Relaxed structures from a DFT study of (3-aminopropyl)triethoxysilane adsorbed on hydroxylated anatase TiO2(001), with 4.7 terminal OH per nm²

They can include metastable forms and reference structures, such as a clean host or a free molecule. Learned potentials proposed many of the starting structures, and made any amorphous part.

The free adsorbate (C9H23NO3Si), relaxed in r2SCAN+rVV10:
37
C9H23NO3Si
N -0.487 -2.35 -2.915
C -0.306 -2.94 -1.588
C 1.112 -2.718 -1.074
C 1.535 -1.241 -1.029
Si 0.423 -0.105 -0.082
O -0.845 0.227 -1.075
C -2.133 0.633 -0.618
C -2.148 2.079 -0.166
O -0.076 -0.809 1.3
C -0.401 -0.162 2.528
C -0.308 -1.166 3.653
O 1.168 1.283 0.37
C 1.623 2.263 -0.559
C 1.82 3.577 0.16
H -0.624 -1.349 -2.812
H -1.334 -2.707 -3.338
H -1.022 -2.555 -0.844
H -0.482 -4.016 -1.667
H 1.185 -3.146 -0.071
H 1.805 -3.267 -1.718
H 1.617 -0.854 -2.051
H 2.539 -1.162 -0.599
H -2.822 0.487 -1.453
H -2.455 -0.029 0.195
H -1.831 2.736 -0.978
H -1.475 2.232 0.679
H -3.156 2.371 0.138
H -1.419 0.241 2.463
H 0.28 0.677 2.694
H 0.707 -1.557 3.731
H -0.986 -2.002 3.478
H -0.573 -0.697 4.603
H 2.567 1.926 -1.006
H 0.894 2.375 -1.37
H 0.877 3.925 0.583
H 2.193 4.337 -0.53
H 2.54 3.462 0.971
